Relaxed structures from a DFT study of randomly placed Si vacancies in VSi2 (P6222); 5.8 per 100 lattice sites, or 9% of the Si sites

They can include metastable forms, forms that only their symmetry keeps from distorting, and reference structures, such as a clean host or a free molecule. Many lattices were held, and may come from another functional. Learned potentials proposed many of the starting structures, and made any amorphous part.

A periodic cell (115 Si and 63 V atoms), relaxed in PBEsol with the lattice free:
178
Lattice="-11.2692 3.8914 -0.0256 2.2382 3.9284 -12.5708 -6.7846 -11.6996 -6.2714" pbc="T T T"
Si -14.534 -3.332 -17.92
Si -7.903 -7.006 -17.785
V -10.16 -5.858 -17.806
V -5.573 -5.898 -17.811
Si -11.36 -5.149 -15.785
V -13.521 -3.881 -15.76
V -11.315 0.011 -15.783
V -6.836 -7.816 -15.689
Si -9.027 -6.446 -15.718
Si -6.718 -5.239 -15.727
V -9.035 -3.857 -15.691
V -4.543 -3.822 -15.733
Si -11.323 -2.641 -15.746
Si -6.831 -2.64 -15.735
Si -2.291 -2.601 -15.719
Si -13.631 -1.297 -15.725
Si -9.085 -1.189 -15.652
Si -4.559 -1.201 -15.723
V -6.815 -0.016 -15.693
Si -15.741 -5.091 -15.608
Si -5.435 -7.174 -13.721
V -10.19 -1.978 -13.653
Si -12.348 -0.61 -13.662
V -7.912 2.019 -13.691
Si -5.73 3.273 -13.684
Si -7.912 4.528 -13.668
Si -7.907 -8.421 -13.589
Si -10.131 -7.152 -13.628
V -12.371 -5.874 -13.612
V -7.892 -5.845 -13.605
Si -5.653 -4.56 -13.649
Si -10.218 -4.524 -13.641
Si -12.53 -3.328 -13.618
Si -3.373 -3.252 -13.617
Si -7.905 -3.226 -13.612
V -14.624 -1.881 -13.591
V -5.698 -1.91 -13.638
V -1.206 -1.901 -13.622
Si -3.467 -0.59 -13.626
Si -8.039 -0.538 -13.554
Si -5.742 0.717 -13.613
Si -1.105 0.659 -13.633
V -3.416 1.975 -13.605
Si -10.203 3.138 -13.641
V -10.167 5.84 -13.562
Si -5.621 -8.41 -11.575
Si -14.688 -3.341 -11.649
V -12.454 -1.96 -11.557
Si -5.76 -0.54 -11.552
Si -12.3 0.599 -11.586
Si -5.669 4.654 -11.559
Si -10.151 -8.421 -11.518
Si -12.451 -7.142 -11.497
Si -7.931 -7.138 -11.5
V -14.699 -5.867 -11.481
V -10.181 -5.836 -11.517
V -5.669 -5.825 -11.534
Si -12.407 -4.552 -11.502
Si -7.91 -4.513 -11.534
Si -3.394 -4.509 -11.505
Si -10.188 -3.153 -11.531
Si -5.716 -3.21 -11.517
V -7.947 -1.934 -11.522
V -3.402 -1.917 -11.54
Si -1.116 -0.638 -11.522
Si -3.423 0.655 -11.518
V -10.131 1.916 -11.537
V -5.579 2.022 -11.522
V -1.116 1.973 -11.52
Si -7.858 3.147 -11.54
Si -3.335 3.309 -11.525
Si -10.164 4.487 -11.546
V -7.949 5.804 -11.537
Si 1.179 3.286 -11.431
Si -4.513 -6.509 -9.469
V -9.056 -3.876 -9.468
Si -2.261 -2.628 -9.468
Si -13.535 -1.281 -9.45
Si -4.558 -1.263 -9.456
Si -8.997 1.185 -9.477
Si -11.261 2.606 -9.459
Si -6.79 2.598 -9.458
V -9.018 3.888 -9.46
Si -6.766 5.261 -9.453
Si -6.799 -10.509 -9.415
Si -9.036 -9.053 -9.416
V -11.294 -7.782 -9.412
V -6.795 -7.791 -9.409
Si -13.562 -6.501 -9.381
Si -9.078 -6.481 -9.37
Si -15.823 -5.166 -9.447
Si -6.797 -5.139 -9.429
V -13.563 -3.873 -9.44
V -4.548 -3.871 -9.429
Si -6.91 -2.55 -9.383
Si -11.209 -2.537 -9.436
V -11.301 0.017 -9.428
V -6.748 -0.003 -9.404
V -2.263 -0.001 -9.43
Si -4.523 1.284 -9.424
Si 0.005 1.29 -9.433
Si -2.253 2.648 -9.421
V -4.518 3.915 -9.448
Si -11.255 -5.125 -9.328
Si -14.685 -4.547 -7.357
Si -12.293 -3.313 -7.371
Si -7.966 -0.687 -7.411
Si -12.444 -0.63 -7.356
Si -10.129 0.61 -7.356
Si -10.158 3.259 -7.372
Si -5.688 3.286 -7.351
Si -7.892 4.709 -7.372
V -10.134 -9.758 -7.344
V -5.659 -9.748 -7.346
Si -12.421 -8.458 -7.289
Si -7.964 -8.461 -7.284
Si -5.623 -7.161 -7.331
Si -10.175 -7.099 -7.261
V -12.478 -5.878 -7.3
V -7.865 -5.877 -7.322
V -3.402 -5.84 -7.337
Si -5.702 -4.512 -7.328
Si -8.086 -3.302 -7.327
Si -3.385 -3.249 -7.341
V -10.188 -1.878 -7.329
V -5.673 -1.935 -7.326
V -1.145 -1.946 -7.349
Si -3.418 -0.637 -7.343
Si -5.647 0.647 -7.331
Si -1.115 0.61 -7.301
V 1.067 1.918 -7.327
V -7.903 1.96 -7.349
V -3.384 1.958 -7.334
Si -14.677 -7.254 -7.225
Si -12.348 -4.541 -5.268
Si -7.927 -4.546 -5.252
Si -14.681 -3.252 -5.273
Si -10.135 -3.275 -5.304
V -12.41 -1.936 -5.287
V -7.878 -1.928 -5.274
Si -12.382 0.654 -5.253
V -10.128 1.962 -5.294
Si -7.861 3.288 -5.287
Si -5.64 -8.473 -5.222
Si -12.328 -7.216 -5.224
Si -7.98 -7.189 -5.233
V -14.635 -5.781 -5.235
V -10.188 -5.801 -5.171
V -5.673 -5.847 -5.24
Si -3.372 -4.511 -5.227
Si -5.713 -3.248 -5.204
V -3.4 -1.947 -5.238
Si -5.618 -0.624 -5.235
Si -7.94 0.611 -5.232
Si -3.39 0.641 -5.248
V -5.643 1.952 -5.249
V -1.132 1.96 -5.23
Si -10.184 4.504 -5.235
Si -10.097 -0.684 -5.147
Si -1.065 -0.692 -5.122
Si -11.186 -2.553 -3.23
Si -13.531 -1.307 -3.153
Si -9.147 1.369 -3.161
Si -6.772 2.644 -3.173
V -8.963 3.942 -3.179
V -4.531 -3.888 -3.131
Si -6.93 -2.504 -3.111
Si -2.15 -2.524 -3.137
Si -4.519 -1.284 -3.127
V -11.328 -0.021 -3.134
V -2.315 0.044 -3.126
V -6.737 0.064 -3.148
Si -4.515 1.29 -3.144
Si -1.071 0.56 -1.066
V -7.856 1.902 -1.124
Si -10.15 3.154 -1.147
Si -3.399 -0.626 -1.012
Si -5.609 0.628 -1.048

A periodic cell (115 Si and 63 V atoms), relaxed in PBEsol with the lattice free:
178
Lattice="-2.2598 3.8998 12.5436 11.2791 -3.9097 6.2714 6.7711 11.7244 -0.0093" pbc="T T T"
Si 3.3 4.522 1.046
Si 1.16 0.863 1.06
V 5.631 5.865 1.069
Si 5.61 8.633 1.156
Si 2.161 2.644 2.997
V 2.239 -0.035 3.092
Si -0.038 1.249 3.109
Si 4.499 1.268 3.119
Si 6.78 2.568 3.141
V 4.506 3.908 3.115
V 8.967 3.943 3.14
Si 2.235 5.167 3.106
Si 6.766 5.172 3.118
Si 9.039 6.532 3.125
V 6.84 7.767 3.125
V 11.278 7.796 3.148
Si 9.009 9.082 3.145
Si 6.568 10.338 3.059
Si 4.521 -1.287 3.152
Si 4.535 6.625 3.179
Si 12.348 3.204 5.108
Si 7.857 11.037 5.135
V 7.88 -1.983 5.218
Si 10.173 -0.801 5.209
Si 5.74 -0.579 5.232
Si 3.39 0.62 5.203
V 1.115 1.953 5.202
V 5.581 1.973 5.211
V 10.173 1.966 5.245
Si 3.318 3.244 5.165
Si 7.871 3.159 5.248
Si 1.128 4.544 5.227
Si 5.665 4.546 5.204
Si 10.174 4.5 5.206
V 3.372 5.838 5.223
V 7.907 5.825 5.184
V 12.44 5.863 5.23
Si 14.781 7.197 5.229
Si 12.454 8.444 5.233
Si 3.481 8.486 5.168
V 10.168 9.766 5.241
Si 5.694 7.222 5.275
Si 10.116 7.156 5.252
Si 7.897 8.388 5.33
V 5.668 9.748 5.271
Si 5.677 12.334 5.269
Si 7.919 -0.566 7.23
V 10.121 -1.957 7.326
Si 10.218 0.582 7.258
Si 5.664 0.668 7.306
V 3.381 1.955 7.305
V 12.402 1.999 7.318
Si 1.125 3.255 7.321
Si 5.691 3.283 7.291
Si 10.16 3.264 7.318
Si 3.346 4.542 7.289
Si 12.38 4.502 7.275
V 5.604 5.818 7.298
V 10.2 5.832 7.298
V 14.628 5.837 7.274
V 1.12 5.862 7.312
Si 3.395 7.218 7.294
Si 12.463 7.173 7.335
Si 10.051 8.401 7.331
Si 14.746 8.423 7.307
V 3.347 9.758 7.308
V 12.409 9.763 7.3
V 7.913 9.856 7.284
Si 10.196 11.085 7.295
Si 7.848 12.346 7.266
V 5.63 13.677 7.342
V 7.922 1.971 7.362
Si 14.718 3.301 7.366
Si 7.873 4.698 7.353
Si 5.633 10.94 7.388
V 4.497 3.906 9.337
Si 8.94 6.562 9.275
V 9.02 11.735 9.336
Si 8.991 -1.253 9.375
V 6.759 0.001 9.411
V 11.253 0.004 9.42
Si 4.489 1.25 9.411
Si 9.03 1.271 9.397
Si 2.269 2.645 9.419
Si 6.729 2.646 9.431
Si 11.272 2.636 9.417
V -0.014 3.917 9.435
V 9.014 3.894 9.41
V 13.496 3.875 9.414
Si 2.25 5.195 9.388
Si 11.292 5.206 9.399
Si 13.673 6.435 9.418
Si 4.524 6.524 9.388
V 2.205 7.813 9.408
V 6.802 7.834 9.415
V 11.299 7.814 9.397
V 15.788 7.887 9.445
Si 8.992 9.136 9.397
Si 13.543 9.064 9.383
Si 6.771 10.421 9.449
Si 11.275 10.43 9.391
V 4.515 11.785 9.442
Si 6.8 12.966 9.426
Si 6.708 5.186 9.481
Si 5.646 7.075 11.439
Si 10.094 7.164 11.436
Si 3.445 8.492 11.428
Si 10.121 -0.654 11.505
Si 7.907 0.649 11.496
V 5.623 1.883 11.49
V 10.132 1.947 11.502
Si -1.168 3.276 11.531
Si 3.504 3.31 11.491
Si 7.748 3.34 11.517
Si 12.399 3.279 11.516
Si 1.172 4.538 11.494
Si 10.143 4.543 11.479
V 3.33 5.906 11.459
V 7.929 5.915 11.478
V 12.407 5.855 11.515
Si 14.687 7.145 11.495
Si 1.061 7.195 11.52
Si 12.444 8.425 11.497
Si 7.91 8.534 11.514
V 5.61 9.696 11.463
V 10.196 9.721 11.493
V 14.679 9.749 11.484
Si 12.36 11.078 11.489
Si 5.777 12.303 11.495
Si 10.028 12.305 11.494
V 7.906 13.736 11.483
Si 3.414 11.104 11.557
Si 5.659 3.339 13.465
V 10.167 5.861 13.543
Si 5.625 8.424 13.545
Si 5.667 11.053 13.533
Si 7.876 12.294 13.502
Si 7.905 -0.653 13.586
Si 5.607 0.648 13.593
Si 10.099 0.658 13.635
V 7.898 1.95 13.598
V 3.391 1.953 13.591
Si 1.153 3.259 13.582
Si 10.144 3.277 13.579
Si 12.333 4.55 13.626
Si 3.408 4.577 13.556
Si 7.874 4.612 13.593
V 1.189 5.841 13.566
V 5.65 5.879 13.585
Si 3.406 7.2 13.553
Si 12.468 7.155 13.619
Si 10.133 8.399 13.605
Si 14.665 8.435 13.591
V 7.89 9.739 13.628
V 12.401 9.755 13.586
Si 10.127 11.042 13.574
V 5.656 13.667 13.574
Si 7.957 7.156 13.659
V 4.515 3.869 15.642
V 13.526 11.702 15.642
Si 6.719 2.649 15.679
Si 11.254 2.658 15.667
V 9.001 3.871 15.678
Si 6.824 5.255 15.681
Si 11.127 5.29 15.737
Si 13.648 6.448 15.732
V 11.345 7.835 15.676
Si 9.044 8.981 15.693
Si 13.546 9.071 15.685
Si 11.287 10.443 15.685
Si 15.779 10.484 15.713
Si 11.276 12.978 15.67
Si 8.932 1.262 15.791
V 10.187 1.976 17.753
Si 10.104 4.499 17.83
V 12.409 5.867 17.805
Si 12.432 8.435 17.775
V 14.709 9.709 17.762

A periodic cell (115 Si and 63 V atoms), relaxed in PBEsol with the lattice free:
178
Lattice="-4.5052 -0.0115 12.5452 11.3083 -3.8998 6.2926 6.7914 11.7199 0.0013" pbc="T T T"
Si 3.29 4.531 0.996
V 5.607 5.84 1.049
Si 1.123 0.776 1.053
Si 5.606 8.46 1.07
V 7.912 9.777 1.056
V 2.222 0.045 3.134
Si 0 1.332 3.129
Si 4.585 1.346 3.112
Si 2.198 2.653 3.06
V 4.423 3.897 3.099
Si 2.234 5.129 3.106
Si 8.925 6.469 3.143
Si 9.141 9.165 3.129
Si 6.787 10.473 3.125
V 6.853 0.156 3.155
Si 4.571 6.491 3.164
V 6.771 7.911 3.159
Si 4.34 9.174 3.21
Si 5.637 -0.756 5.091
Si 5.697 4.525 5.116
Si 1.119 -0.631 5.223
Si 10.255 -0.614 5.247
Si -1.122 0.644 5.236
Si 3.454 0.597 5.166
V 1.14 1.945 5.235
V 5.647 1.954 5.199
Si 3.34 3.25 5.203
Si 12.453 3.177 5.229
Si 7.878 3.255 5.173
Si 1.142 4.562 5.237
V 3.376 5.799 5.215
V 12.447 5.844 5.201
Si 10.153 7.149 5.22
Si 5.637 7.161 5.198
Si 14.679 7.214 5.22
Si 7.965 8.437 5.227
Si 12.472 8.489 5.151
V 5.726 9.79 5.22
V 10.19 9.757 5.244
V 7.944 -1.955 5.299
Si 7.936 0.646 5.254
V 10.19 1.963 5.256
Si 10.223 4.53 5.258
V 7.921 5.847 5.265
Si 3.413 7.229 7.209
V 5.651 -1.96 7.346
V 10.113 -1.98 7.333
Si 3.424 -0.644 7.316
Si 7.96 -0.622 7.345
Si 1.127 0.639 7.327
Si 5.66 0.605 7.262
Si 10.323 0.595 7.324
V 3.411 1.935 7.294
V 7.941 1.962 7.32
Si 1.148 3.271 7.32
Si 5.674 3.274 7.284
Si 14.755 3.281 7.326
Si 3.37 4.55 7.34
Si 7.916 4.517 7.308
Si 12.45 4.573 7.328
V 5.674 5.836 7.274
V 1.139 5.852 7.308
V 10.173 5.857 7.339
V 14.707 5.872 7.293
Si 16.989 7.182 7.335
Si 5.627 8.444 7.272
Si 10.185 8.441 7.299
V 3.42 9.762 7.314
V 7.928 9.76 7.319
Si 5.692 11.08 7.319
V -1.112 1.945 7.36
V 12.462 2.03 7.381
Si 10.217 3.267 7.351
Si 7.964 7.148 7.365
Si 12.484 7.15 7.36
Si 14.656 8.424 7.383
Si 4.543 -1.264 9.42
Si 9.052 -1.257 9.45
V -2.249 0.014 9.41
V 2.283 -0.005 9.418
V 6.79 0.002 9.417
Si 0.01 1.262 9.438
Si 4.546 1.28 9.398
Si 9.08 1.282 9.396
Si 2.291 2.642 9.417
Si 6.794 2.636 9.407
V 13.573 3.82 9.374
V 4.535 3.897 9.413
V 9.054 3.918 9.425
Si 6.801 5.197 9.397
Si 2.162 5.261 9.442
Si 11.457 5.317 9.432
Si 4.502 6.52 9.363
V 2.333 7.824 9.419
V 6.784 7.816 9.408
V 11.272 7.865 9.392
V 15.883 7.871 9.424
Si 4.54 9.074 9.413
Si 9.085 9.072 9.427
Si 6.809 10.426 9.411
Si 6.775 -2.716 9.471
V 11.295 0.032 9.474
Si 11.317 2.681 9.464
V 0.064 3.833 9.451
Si 9.14 6.538 9.534
Si 14.667 6.97 11.4
Si 1.086 7.124 11.439
V 3.406 -1.907 11.505
V 7.924 -1.949 11.523
Si 5.655 -0.657 11.515
Si 1.132 -0.647 11.502
Si -1.094 0.579 11.541
Si 3.436 0.637 11.527
Si 7.951 0.647 11.503
V 1.138 1.951 11.519
V 5.667 1.951 11.518
V 10.192 1.957 11.523
Si -1.127 3.229 11.498
Si 3.394 3.284 11.537
Si 7.934 3.269 11.516
Si 12.546 3.327 11.527
Si 1.158 4.527 11.538
Si 5.692 4.536 11.507
Si 10.212 4.644 11.52
V 3.412 5.847 11.52
V 7.883 5.827 11.512
Si 5.645 7.167 11.498
Si 3.429 8.435 11.527
Si 8.024 8.385 11.49
Si 12.325 8.373 11.515
V 5.7 9.743 11.505
Si 3.403 11.088 11.526
Si 10.168 -0.602 11.591
V 12.413 5.86 11.593
V 7.953 9.745 13.529
Si 7.901 -3.312 13.551
V 5.687 -1.947 13.608
Si 3.404 -0.677 13.64
Si 7.97 -0.607 13.628
Si 1.145 0.614 13.636
Si 5.629 0.635 13.622
V -1.1 1.911 13.578
V 7.925 1.946 13.593
V 3.435 1.951 13.61
Si 5.722 3.262 13.623
Si 7.924 4.544 13.594
Si 12.46 4.514 13.645
V 5.678 5.868 13.607
Si 3.377 7.153 13.623
Si 7.999 7.186 13.599
Si 12.442 7.165 13.614
Si 10.156 8.448 13.64
Si 5.67 8.455 13.603
Si -1.022 -0.698 13.701
Si 1.19 3.243 13.668
Si 10.219 3.223 13.686
Si 3.363 4.544 13.697
V 10.195 5.839 13.666
Si 10.147 0.735 13.774
Si 6.8 -2.638 15.683
Si 4.456 -1.339 15.714
Si 9.044 -1.203 15.716
V 6.758 -0.048 15.673
Si 4.502 1.333 15.726
Si 6.896 2.522 15.716
V 4.61 3.871 15.712
V 9.021 4.017 15.693
Si 6.783 5.14 15.685
Si 11.34 5.131 15.717
Si 13.599 6.53 15.698
Si 9.061 6.651 15.699
V 6.731 7.712 15.674
V 11.376 7.787 15.716
Si 5.709 -3.271 17.791
V 7.937 -1.974 17.755
V 10.221 1.966 17.79
Si 10.207 4.525 17.759
V 12.47 5.853 17.791
